Relaxed structures: P-421m BaSe3(001) on C2221 Y3TaO7(010)

1 cell of BaSe3(001) on 1 of Y3TaO7(010), with [100] along [001]; the film is strained by +2.0% and +1.6% in the plane and −0.9% along its normal. The learned potential PET-MAD placed the film on the substrate, for up to three pairs of terminations. DFT then relaxed up to 6 Å on each side of the interface, with the rest of the substrate held and the rest of the film rigid, and the same atoms of each slab alone.

The interface (12 Ba, 56 O, 36 Se, 8 Ta and 24 Y atoms), relaxed in r2SCAN+rVV10:
136
Lattice="7.4245 0 0 0 7.4513 0 0 0 61.44" pbc="T T F"
O 1.857 7.445 6.546
Y 1.898 1.614 7.825
Y 1.816 5.825 7.828
O 1.857 3.72 8.574
O 7.311 1.581 8.833
O 3.827 5.861 8.839
O 3.884 1.573 8.873
O 7.254 5.867 8.881
O 1.857 7.448 9.45
Ta 3.769 0.025 10.012
Ta 7.372 7.423 10.012
Y 0.109 3.518 10.095
Y 3.6 3.925 10.101
O 5.569 7.449 10.781
O 5.569 3.727 11.19
O 0.178 1.525 11.386
O 3.531 5.932 11.391
O 3.42 1.295 11.474
O 1.853 3.727 11.454
O 0.297 6.171 11.483
Y 5.521 1.727 12.488
Y 5.618 5.725 12.487
Y 1.804 1.944 12.854
Y 1.91 5.505 12.859
O 5.568 0 13.855
O 1.856 0 13.957
O 3.9 2.202 14.02
O 7.117 2.353 13.973
O 4.02 5.098 13.973
O 7.236 5.249 14.02
O 1.856 3.726 14.603
Y 3.712 0.195 15.308
Ta 0 3.718 15.308
Ta 3.712 3.733 15.308
Y 0 7.256 15.308
O 5.568 3.726 16.012
O 3.524 2.202 16.596
O 0.308 2.353 16.643
O 3.405 5.098 16.643
O 0.188 5.249 16.596
O 5.568 0 16.659
O 1.856 0 16.76
Y 5.622 1.991 17.741
Y 5.515 5.46 17.741
Y 1.91 1.735 18.108
Y 1.802 5.716 18.108
O 5.568 3.726 19.089
O 4.02 1.372 19.206
O 1.856 3.726 19.19
O 7.117 6.079 19.206
O 7.236 1.524 19.253
O 3.9 5.928 19.253
O 1.856 0 19.837
Ta 3.712 0.008 20.541
Y 0 3.531 20.541
Y 3.712 3.921 20.541
Ta 0 7.444 20.541
O 5.568 0 21.246
O 0.188 1.524 21.829
O 3.524 5.928 21.829
O 3.405 1.372 21.876
O 5.568 3.726 21.892
O 0.308 6.079 21.876
O 1.856 3.726 21.994
Y 5.519 1.776 22.944
Y 5.624 5.671 22.985
Y 1.796 2.006 23.36
Y 1.909 5.447 23.365
O 5.628 0.021 24.311
O 7.101 2.535 24.301
O 3.904 2.214 24.435
O 4.006 5.111 24.477
O 7.253 5.255 24.472
O 1.853 7.45 24.602
O 1.863 3.716 25.103
Y 3.854 0.201 25.622
Y 7.33 7.173 25.745
Ta 0.03 3.686 25.821
Ta 3.666 3.725 25.876
O 5.568 3.701 26.454
O 0.16 2.079 26.88
O 3.616 2.071 26.987
O 3.498 5.121 27.147
O 0.081 5.265 27.051
O 5.542 7.352 27.085
Y 5.626 1.948 27.976
Y 5.498 5.355 28.103
O 5.567 3.591 29.423
Se 0.337 0.708 29.837
Se 4.089 0.293 30.065
Se 6.121 6.756 30.823
Ba 5.799 2.859 31.694
Ba 1.996 6.793 32.237
Se 2.126 2.987 32.732
Se 0.617 4.372 33.95
Se 3.526 1.611 34.072
Se 4.415 5.314 34.085
Se 7.206 0.73 34.258
Se 5.773 6.715 35.469
Ba 5.79 3.013 36.197
Ba 2.078 6.736 36.194
Se 2.078 3.015 36.927
Se 3.482 1.582 38.235
Se 0.672 4.446 38.236
Se 7.222 0.702 38.343
Se 4.36 5.325 38.343
Se 5.791 6.739 39.648
Ba 5.79 3.013 40.388
Ba 2.078 6.736 40.384
Se 2.078 3.015 41.117
Se 3.482 1.582 42.425
Se 0.672 4.446 42.426
Se 7.222 0.702 42.533
Se 4.36 5.325 42.533
Se 5.791 6.739 43.838
Ba 5.79 3.013 44.577
Ba 2.078 6.736 44.573
Se 2.078 3.015 45.307
Se 3.482 1.582 46.615
Se 0.672 4.446 46.616
Se 7.222 0.702 46.723
Se 4.36 5.325 46.723
Se 5.791 6.739 48.028
Ba 5.79 3.013 48.767
Ba 2.078 6.736 48.763
Se 2.078 3.015 49.497
Se 3.506 1.58 50.777
Se 0.644 4.447 50.775
Se 7.23 0.736 50.951
Se 4.348 5.287 50.957
Se 5.787 6.743 52.175
Ba 5.782 3.017 53.02
Ba 2.075 6.732 53.009
Se 2.073 3.004 53.504
Se 3.437 1.631 54.885
Se 0.719 4.38 54.888

The strained slab of P-421m BaSe3(001) alone (12 Ba and 36 Se atoms), relaxed in r2SCAN+rVV10:
48
Lattice="7.4245 0 0 0 7.4513 0 0 0 38.4" pbc="T T F"
Se 7.12 0.679 6.824
Se 4.386 5.377 6.819
Se 5.752 6.752 8.203
Ba 5.759 3.036 8.647
Ba 2.048 6.76 8.644
Se 2.054 3.027 9.455
Se 3.476 1.596 10.703
Se 0.626 4.456 10.698
Se 7.167 0.712 10.932
Se 4.356 5.338 10.935
Se 5.761 6.752 12.254
Ba 5.762 3.022 12.921
Ba 2.05 6.746 12.917
Se 2.049 3.024 13.65
Se 3.454 1.591 14.958
Se 0.644 4.455 14.959
Se 7.194 0.711 15.067
Se 4.331 5.335 15.066
Se 5.763 6.749 16.371
Ba 5.762 3.022 17.111
Ba 2.05 6.746 17.107
Se 2.049 3.024 17.84
Se 3.454 1.591 19.148
Se 0.644 4.455 19.149
Se 7.194 0.711 19.257
Se 4.331 5.335 19.256
Se 5.763 6.749 20.561
Ba 5.762 3.022 21.3
Ba 2.05 6.746 21.297
Se 2.049 3.024 22.03
Se 3.454 1.591 23.338
Se 0.644 4.455 23.339
Se 7.194 0.711 23.447
Se 4.331 5.335 23.446
Se 5.763 6.749 24.751
Ba 5.762 3.022 25.491
Ba 2.05 6.746 25.486
Se 2.049 3.024 26.22
Se 3.478 1.589 27.5
Se 0.616 4.456 27.498
Se 7.202 0.746 27.674
Se 4.319 5.296 27.68
Se 5.758 6.753 28.898
Ba 5.754 3.026 29.743
Ba 2.046 6.742 29.732
Se 2.045 3.014 30.227
Se 3.409 1.641 31.608
Se 0.691 4.39 31.611
